Relaxed structures: AlN/In0.0625Al0.8125Ga0.125N on AlN(0001)

Each layer is strained to the substrate's lattice, and an alloy is one quasirandom cell.

A superlattice of the two layers (Al44Ga2In2N48), relaxed in r2SCAN:
96
Lattice="6.204 0 0 -3.102 5.3728 0 0 0 30.1635" pbc="T T T"
N 4.656 0.9 0.593
N -0.003 3.576 0.595
N 3.109 3.577 0.59
N 1.553 0.894 0.833
Al 1.554 4.475 1.197
Al -0.02 1.802 1.261
Al 3.126 1.802 1.259
Al -1.55 4.45 1.259
N -0.013 1.798 3.147
N 3.119 1.798 3.146
N -1.549 4.459 3.146
N 1.553 4.476 3.108
Al 1.553 0.894 3.703
Al 4.655 0.89 3.737
Al 0.005 3.583 3.737
Al 3.101 3.582 3.737
N 1.553 0.895 5.606
N 4.655 0.89 5.625
N 0.005 3.583 5.625
N 3.1 3.583 5.625
Al 0.004 1.789 6.209
Al 3.101 1.789 6.21
Al -1.549 4.48 6.21
Al 1.553 4.477 6.223
N 0.002 1.79 8.102
N 3.103 1.79 8.102
N -1.55 4.478 8.102
N 1.552 4.477 8.111
Al 1.552 0.895 8.696
Al 4.654 0.897 8.696
Al 0 3.581 8.697
Al 3.105 3.581 8.696
N 1.552 0.896 10.587
N 4.654 0.898 10.588
N -0.001 3.581 10.588
N 3.105 3.581 10.588
Al 0.002 1.791 11.183
Al 3.102 1.791 11.182
Al -1.55 4.479 11.182
Al 1.552 4.478 11.173
N 0.002 1.79 13.075
N 3.101 1.791 13.075
N -1.551 4.481 13.075
N 1.552 4.479 13.059
Al 1.552 0.897 13.678
Al 4.653 0.891 13.658
Al 0.005 3.586 13.656
Al 3.098 3.585 13.658
N 4.652 0.887 15.545
N 0.009 3.589 15.541
N 3.093 3.588 15.545
N 1.552 0.897 15.583
Al -0.017 1.804 16.135
Al 3.119 1.803 16.142
Al -1.55 4.459 16.137
Al 1.55 4.478 16.165
N -0.122 1.866 18.006
N 3.221 1.863 18.019
N -1.55 4.34 18.01
N 1.548 4.478 18.09
In 1.545 0.898 18.736
Al 4.656 0.907 18.678
Al -0.011 3.578 18.688
Al 3.111 3.583 18.682
N 4.691 0.884 20.595
N -0.008 3.578 20.619
N 3.107 3.622 20.604
N 1.513 0.879 20.84
Al 1.546 4.481 21.218
Al -0.024 1.806 21.297
Ga 3.127 1.804 21.293
Al -1.549 4.455 21.29
N 1.511 4.499 23.124
N -0.017 1.797 23.2
N 3.108 1.757 23.239
N -1.521 4.481 23.18
Al 1.539 0.89 23.787
Al 4.656 0.883 23.799
Al 0.005 3.585 23.788
Ga 3.086 3.595 23.805
N 1.547 0.891 25.709
N 4.655 0.877 25.687
N 0.012 3.588 25.68
N 3.089 3.59 25.746
Al -0.016 1.799 26.277
Al 3.116 1.79 26.282
Al -1.545 4.461 26.288
Al 1.544 4.479 26.33
N -0.121 1.86 28.154
N 3.223 1.855 28.158
N -1.546 4.338 28.162
N 1.549 4.477 28.249
Al 4.654 0.905 28.835
Al -0.009 3.574 28.838
Al 3.113 3.573 28.829
In 1.55 0.896 28.887

A superlattice of the two layers (Al43Ga3In2N48), relaxed in r2SCAN:
96
Lattice="6.204 0 0 -3.102 5.3728 0 0 0 30.1635" pbc="T T T"
N -0.017 1.797 0.642
N -1.553 4.456 0.64
N 1.551 4.475 0.602
N 3.113 1.795 0.7
Al 1.542 0.888 1.212
Al 4.657 0.885 1.245
Al 0.003 3.582 1.233
Al 3.097 3.588 1.245
N 1.547 0.892 3.111
N 4.655 0.888 3.13
N 0.003 3.583 3.123
N 3.098 3.586 3.13
Al 0.002 1.789 3.712
Al 3.099 1.788 3.707
Al -1.551 4.478 3.713
Al 1.55 4.475 3.726
N 0 1.791 5.602
N 3.101 1.79 5.599
N -1.551 4.477 5.602
N 1.55 4.476 5.611
Al 1.551 0.895 6.194
Al 4.652 0.897 6.194
Al -0.002 3.58 6.197
Al 3.103 3.58 6.194
N 1.551 0.896 8.083
N 4.653 0.898 8.083
N -0.002 3.581 8.085
N 3.104 3.581 8.083
Al 0.001 1.79 8.677
Al 3.101 1.791 8.677
Al -1.551 4.479 8.677
Al 1.551 4.478 8.668
N 0.002 1.79 10.568
N 3.1 1.791 10.567
N -1.552 4.481 10.567
N 1.552 4.479 10.551
Al 4.653 0.891 11.15
Al 0.005 3.586 11.147
Al 3.097 3.585 11.15
Al 1.551 0.896 11.171
N 4.652 0.887 13.035
N 0.009 3.589 13.03
N 3.093 3.588 13.035
N 1.552 0.897 13.073
Al -0.017 1.804 13.624
Al 3.119 1.803 13.631
Al -1.55 4.459 13.627
Al 1.55 4.478 13.653
N -0.122 1.867 15.493
N 3.222 1.864 15.506
N -1.549 4.34 15.498
N 1.549 4.478 15.578
In 1.546 0.898 16.222
Al 4.657 0.907 16.165
Al -0.01 3.578 16.176
Al 3.111 3.583 16.169
N 4.692 0.885 18.079
N -0.006 3.579 18.105
N 3.108 3.623 18.089
N 1.515 0.88 18.324
Al 1.547 4.481 18.703
Al -0.023 1.806 18.782
Ga 3.128 1.804 18.777
Al -1.548 4.456 18.774
N 1.513 4.5 20.606
N -0.015 1.797 20.682
N 3.11 1.758 20.721
N -1.52 4.482 20.662
Al 1.541 0.891 21.269
Al 4.657 0.883 21.282
Al 0.006 3.586 21.268
Ga 3.088 3.595 21.288
N 1.55 0.893 23.189
N 4.657 0.878 23.169
N 0.014 3.589 23.157
N 3.091 3.591 23.228
Al -0.013 1.801 23.756
Al 3.119 1.791 23.766
Al -1.541 4.462 23.768
Al 1.544 4.479 23.808
N -0.117 1.864 25.631
N 3.225 1.856 25.644
N -1.541 4.339 25.639
N 1.549 4.476 25.724
Al 4.66 0.904 26.309
Al -0.007 3.575 26.32
Al 3.116 3.579 26.302
In 1.55 0.896 26.369
N 4.694 0.88 28.224
N -0.002 3.577 28.249
N 3.11 3.621 28.22
N 1.521 0.876 28.472
Al 1.554 4.476 28.849
Al -0.02 1.804 28.917
Ga 3.133 1.807 28.921
Al -1.548 4.449 28.914
